Relaxed structures: BiITe on WSe2

In the stack, the two sheets are strained by up to about 3% to share a cell.

The stack (Bi4I4Se14Te4W7), relaxed in r2SCAN+rVV10:
33
Lattice="8.7271 0 0 4.3636 7.5579 0 0 0 24.7377" pbc="T T F"
Se 3.741 0.721 6.997
Se 9.351 1.799 6.998
Se 6.233 2.879 6.998
Se 3.117 3.958 6.998
Se 8.727 5.038 6.995
Se 5.61 6.118 6.997
Se 11.22 7.198 6.998
W 0 0.001 8.667
W 5.611 1.08 8.669
W 2.494 2.159 8.67
W 8.102 3.237 8.665
W 4.986 4.32 8.669
W 10.598 5.397 8.666
W 7.481 6.48 8.663
Se 3.745 0.717 10.338
Se 9.348 1.8 10.341
Se 6.232 2.883 10.339
Se 3.115 3.958 10.343
Se 8.724 5.037 10.322
Se 5.614 6.122 10.335
Se 11.221 7.195 10.34
Te 2.49 1.431 13.947
Te 6.856 1.429 13.947
Te 4.67 5.205 13.948
Te 9.041 5.211 13.959
Bi 0.31 0.171 15.659
Bi 4.674 0.17 15.661
Bi 2.493 3.949 15.662
Bi 6.855 3.948 15.661
I 4.675 2.69 17.737
I 9.036 2.688 17.736
I 6.856 6.469 17.736
I 11.219 6.469 17.736
